Relaxed structures: Pmmn RuB2(110) on P63mc GaN(11-20)

4 cells of RuB2(110) on 3 of GaN(11-20), with [1-10] along [1-100]; the film is strained by +1.0% and −3.7% in the plane and +0.7% along its normal. The learned potential PET-MAD placed the film on the substrate, for up to three pairs of terminations. DFT then relaxed up to 6 Å on each side of the interface, with the rest of the substrate held and the rest of the film rigid, and the same atoms of each slab alone.

The interface (80 B, 72 Ga, 72 N and 40 Ru atoms), relaxed in r2SCAN+rVV10:
264
Lattice="0 5.512 0 -15.5482 0 0 0 0 43.2" pbc="T T F"
N -12.298 0.934 6.71
N -7.115 0.934 6.71
N -1.933 0.934 6.71
N -14.89 4.575 6.711
N -9.708 4.575 6.711
N -4.525 4.575 6.711
Ga -10.491 0.725 6.939
Ga -5.309 0.725 6.939
Ga -0.126 0.725 6.939
Ga -13.083 4.783 6.937
Ga -7.901 4.783 6.937
Ga -2.718 4.783 6.937
N -14.906 1.835 8.298
N -9.723 1.835 8.298
N -4.54 1.835 8.298
Ga -12.957 1.857 8.259
Ga -7.774 1.857 8.259
Ga -2.591 1.857 8.259
N -12.315 3.675 8.297
Ga -10.367 3.653 8.259
N -7.133 3.675 8.297
Ga -5.184 3.653 8.259
N -1.95 3.675 8.297
Ga -0.002 3.653 8.259
N -12.325 0.927 9.887
Ga -10.371 0.911 9.915
N -7.143 0.927 9.887
Ga -5.188 0.911 9.915
N -1.96 0.927 9.887
Ga -0.005 0.911 9.915
N -14.917 4.583 9.887
Ga -12.962 4.6 9.915
N -9.734 4.583 9.887
Ga -7.779 4.6 9.915
N -4.551 4.583 9.887
Ga -2.597 4.6 9.915
N -14.909 1.837 11.482
Ga -12.957 1.837 11.482
N -9.727 1.837 11.482
Ga -7.774 1.837 11.482
N -4.544 1.837 11.482
Ga -2.592 1.837 11.482
N -12.318 3.675 11.482
Ga -10.366 3.675 11.482
N -7.135 3.675 11.482
Ga -5.183 3.675 11.482
N -1.953 3.675 11.482
Ga 0 3.675 11.482
N -12.318 0.919 13.073
Ga -10.366 0.919 13.073
N -7.135 0.919 13.073
Ga -5.183 0.919 13.073
N -1.953 0.919 13.073
Ga 0 0.919 13.073
N -14.909 4.593 13.073
Ga -12.957 4.593 13.073
N -9.727 4.593 13.073
Ga -7.774 4.593 13.073
N -4.544 4.593 13.073
Ga -2.592 4.593 13.073
N -14.909 1.837 14.664
Ga -12.957 1.837 14.664
N -9.727 1.837 14.664
Ga -7.774 1.837 14.664
N -4.544 1.837 14.664
Ga -2.592 1.837 14.664
N -12.318 3.675 14.664
Ga -10.366 3.675 14.664
N -7.135 3.675 14.664
Ga -5.183 3.675 14.664
N -1.953 3.675 14.664
Ga 0 3.675 14.664
N -12.318 0.919 16.255
Ga -10.366 0.919 16.255
N -7.135 0.919 16.255
Ga -5.183 0.919 16.255
N -1.953 0.919 16.255
Ga 0 0.919 16.255
N -14.909 4.593 16.255
Ga -12.957 4.593 16.255
N -9.727 4.593 16.255
Ga -7.774 4.593 16.255
N -4.544 4.593 16.255
Ga -2.592 4.593 16.255
N -14.909 1.837 17.846
Ga -12.957 1.837 17.846
N -9.727 1.837 17.846
Ga -7.774 1.837 17.846
N -4.544 1.837 17.846
Ga -2.592 1.837 17.846
N -12.318 3.675 17.846
Ga -10.366 3.675 17.846
N -7.135 3.675 17.846
Ga -5.183 3.675 17.846
N -1.953 3.675 17.846
Ga 0 3.675 17.846
N -12.331 0.925 19.441
Ga -10.379 0.928 19.428
N -7.132 0.909 19.417
Ga -5.181 0.902 19.42
N -1.936 0.924 19.429
N -9.742 4.609 19.418
Ga -7.793 4.599 19.412
N -4.524 4.59 19.411
Ga -2.575 4.601 19.432
Ga -15.535 0.915 19.459
N -14.908 4.579 19.461
Ga -12.955 4.591 19.465
Ga -7.79 1.849 20.978
N -4.529 1.819 20.998
Ga -12.959 1.853 21.032
N -9.733 1.875 20.99
Ga -2.584 1.859 21
Ga -5.192 3.636 20.957
Ga -10.377 3.699 21.013
N -7.128 3.66 20.967
N -1.939 3.691 21.04
N -14.908 1.809 21.097
Ga -15.534 3.658 21.063
N -12.332 3.696 21.097
N -7.107 0.917 22.529
Ga -7.717 4.617 22.532
N -4.599 4.56 22.52
N -9.644 4.689 22.493
N -12.3 0.928 22.593
Ga -5.191 0.871 22.565
N -1.938 0.924 22.568
Ga -10.313 0.97 22.61
Ga -2.686 4.65 22.562
Ga -15.544 0.859 22.692
N -14.903 4.526 22.704
Ga -12.903 4.601 22.764
N -4.524 1.721 24.127
Ga -7.701 1.776 24.123
Ga -2.58 1.836 24.122
N -9.641 1.926 24.117
Ga -5.142 3.631 24.138
N -7.117 3.651 24.095
Ga -9.948 3.806 24.142
Ga -12.573 1.853 24.218
N -2.311 3.803 24.232
N -12.004 3.722 24.264
Ga -0.195 3.704 24.255
N -15.327 1.728 24.436
B -4.493 1.222 25.577
B -7.303 3.91 25.584
B -3.109 3.889 25.603
B -0.509 1.29 25.662
B -11.422 3.881 25.717
B -12.266 1.123 26.052
B -8.349 1.066 26.128
B -15.033 4 26.157
Ru -10.296 1.912 26.397
Ru -5.267 4.669 26.39
Ru -6.441 1.881 26.491
Ru -14.181 2.01 26.532
Ru -9.245 4.667 26.46
Ru -1.356 4.825 26.481
B -3.388 0.005 26.636
Ru -2.475 1.893 26.561
Ru -13.121 4.77 26.59
B -4.393 2.742 26.775
B -8.316 2.779 26.816
B -7.242 5.374 26.767
B -11.159 5.487 26.782
B -15.057 0.112 26.917
B -12.193 2.756 26.911
B -0.569 2.791 26.913
B -8.304 5.079 28.342
B -4.411 5.114 28.288
B -15.058 2.378 28.401
B -11.136 2.363 28.357
B -7.259 2.351 28.351
B -3.407 2.365 28.36
B -12.198 5.121 28.388
B -0.57 5.154 28.387
Ru -10.298 0.404 28.846
Ru -14.194 0.415 28.908
Ru -6.415 0.35 28.87
Ru -2.55 0.378 28.904
Ru -13.053 3.137 28.883
Ru -9.161 3.121 28.886
Ru -5.284 3.15 28.857
Ru -1.415 3.163 28.897
B -8.304 1.18 29.336
B -4.443 1.186 29.329
B -7.266 3.936 29.343
B -3.399 3.963 29.34
B -12.194 1.202 29.359
B -0.565 1.208 29.36
B -11.149 3.948 29.352
B -15.05 3.976 29.358
B -15.041 0.822 30.828
B -11.154 0.822 30.828
B -7.267 0.822 30.828
B -3.38 0.822 30.828
B -12.212 3.578 30.829
B -8.325 3.578 30.829
B -4.438 3.578 30.829
B -0.551 3.578 30.829
Ru -13.05 1.612 31.314
Ru -9.163 1.612 31.314
Ru -5.276 1.612 31.314
Ru -1.389 1.612 31.314
Ru -14.203 4.37 31.312
Ru -10.316 4.37 31.312
Ru -6.429 4.37 31.312
Ru -2.542 4.37 31.312
B -15.041 2.406 31.797
B -11.154 2.406 31.797
B -7.267 2.406 31.797
B -3.38 2.406 31.797
B -12.212 5.158 31.798
B -8.325 5.158 31.798
B -4.438 5.158 31.798
B -0.551 5.158 31.798
B -12.21 2.042 33.274
B -8.323 2.042 33.274
B -4.436 2.042 33.274
B -0.549 2.042 33.274
B -15.038 4.799 33.273
B -11.151 4.799 33.273
B -7.264 4.799 33.273
B -3.377 4.799 33.273
Ru -13.045 0.087 33.724
Ru -9.158 0.087 33.724
Ru -5.271 0.087 33.724
Ru -1.384 0.087 33.724
Ru -14.203 2.844 33.721
Ru -10.316 2.844 33.721
Ru -6.429 2.844 33.721
Ru -2.542 2.844 33.721
B -15.037 0.878 34.245
B -11.15 0.878 34.245
B -7.263 0.878 34.245
B -3.376 0.878 34.245
B -12.211 3.633 34.246
B -8.324 3.633 34.246
B -4.437 3.633 34.246
B -0.549 3.633 34.246
B -12.228 0.479 35.849
B -8.341 0.479 35.849
B -4.454 0.479 35.849
B -0.567 0.479 35.849
B -15.015 3.236 35.85
B -11.128 3.236 35.85
B -7.241 3.236 35.85
B -3.354 3.236 35.85
Ru -14.208 1.275 36.139
Ru -10.321 1.275 36.139
Ru -6.434 1.275 36.139
Ru -2.547 1.275 36.139
Ru -13.037 4.029 36.141
Ru -9.15 4.029 36.141
Ru -5.263 4.029 36.141
Ru -1.375 4.029 36.141
B -12.235 2.105 36.562
B -8.347 2.105 36.562
B -4.46 2.105 36.562
B -0.573 2.105 36.562
B -15.012 4.862 36.561
B -11.125 4.862 36.561
B -7.238 4.862 36.561
B -3.35 4.862 36.561

The strained slab of Pmmn RuB2(110) alone (80 B and 40 Ru atoms), relaxed in r2SCAN+rVV10:
120
Lattice="0 5.512 0 -15.5482 0 0 0 0 24" pbc="T T F"
B -12.265 2.694 6.636
B -12.255 1.025 6.763
B -8.381 1.071 6.835
B -4.474 1.061 6.818
B -0.564 1.061 6.815
B -15.037 3.82 6.829
B -7.278 3.83 6.823
B -3.368 3.819 6.818
B -11.132 3.869 6.806
Ru -14.227 1.886 7.203
Ru -10.36 1.904 7.232
Ru -6.452 1.891 7.242
Ru -2.554 1.882 7.247
Ru -13.065 4.64 7.224
Ru -5.288 4.649 7.246
Ru -1.403 4.646 7.249
Ru -9.156 4.663 7.27
B -4.474 2.686 7.545
B -0.576 2.68 7.548
B -15.018 5.426 7.546
B -8.379 2.691 7.555
B -11.161 5.448 7.584
B -3.368 5.439 7.551
B -7.252 5.451 7.564
B -15.031 2.286 9.121
B -11.164 2.28 9.133
B -7.276 2.284 9.136
B -3.387 2.288 9.134
B -12.225 5.004 9.119
B -4.443 5.04 9.136
B -0.555 5.041 9.135
B -8.333 5.04 9.151
Ru -14.193 0.317 9.653
Ru -10.317 0.317 9.66
Ru -6.427 0.32 9.66
Ru -2.54 0.323 9.658
Ru -13.068 3.078 9.707
Ru -9.177 3.068 9.664
Ru -5.291 3.073 9.662
Ru -1.402 3.072 9.66
B -12.219 1.138 10.086
B -8.329 1.126 10.116
B -4.44 1.129 10.114
B -0.546 1.131 10.108
B -15.05 3.879 10.104
B -11.162 3.878 10.097
B -7.277 3.882 10.117
B -3.389 3.885 10.112
B -15.046 0.755 11.598
B -11.159 0.755 11.598
B -7.272 0.755 11.598
B -3.385 0.755 11.598
B -12.217 3.511 11.6
B -8.33 3.511 11.6
B -4.443 3.511 11.6
B -0.556 3.511 11.6
Ru -13.055 1.545 12.084
Ru -9.168 1.545 12.084
Ru -5.281 1.545 12.084
Ru -1.394 1.545 12.084
Ru -14.208 4.303 12.083
Ru -10.321 4.303 12.083
Ru -6.434 4.303 12.083
Ru -2.547 4.303 12.083
B -15.046 2.339 12.567
B -11.159 2.339 12.567
B -7.272 2.339 12.567
B -3.385 2.339 12.567
B -12.217 5.091 12.568
B -8.33 5.091 12.568
B -4.443 5.091 12.568
B -0.556 5.091 12.568
B -12.215 1.975 14.044
B -8.328 1.975 14.044
B -4.441 1.975 14.044
B -0.554 1.975 14.044
B -15.043 4.732 14.043
B -11.156 4.732 14.043
B -7.269 4.732 14.043
B -3.382 4.732 14.043
Ru -13.05 0.02 14.494
Ru -9.163 0.02 14.494
Ru -5.276 0.02 14.494
Ru -1.389 0.02 14.494
Ru -14.208 2.777 14.491
Ru -10.321 2.777 14.491
Ru -6.434 2.777 14.491
Ru -2.547 2.777 14.491
B -15.042 0.811 15.015
B -11.155 0.811 15.015
B -7.268 0.811 15.015
B -3.381 0.811 15.015
B -12.216 3.566 15.016
B -8.329 3.566 15.016
B -4.442 3.566 15.016
B -0.555 3.566 15.016
B -12.233 0.412 16.619
B -8.346 0.412 16.619
B -4.459 0.412 16.619
B -0.572 0.412 16.619
B -15.02 3.168 16.621
B -11.133 3.168 16.621
B -7.246 3.168 16.621
B -3.359 3.168 16.621
Ru -14.213 1.208 16.909
Ru -10.326 1.208 16.909
Ru -6.439 1.208 16.909
Ru -2.552 1.208 16.909
Ru -13.042 3.962 16.911
Ru -9.155 3.962 16.911
Ru -5.268 3.962 16.911
Ru -1.38 3.962 16.911
B -12.24 2.038 17.332
B -8.352 2.038 17.332
B -4.465 2.038 17.332
B -0.578 2.038 17.332
B -15.017 4.795 17.331
B -11.13 4.795 17.331
B -7.243 4.795 17.331
B -3.356 4.795 17.331
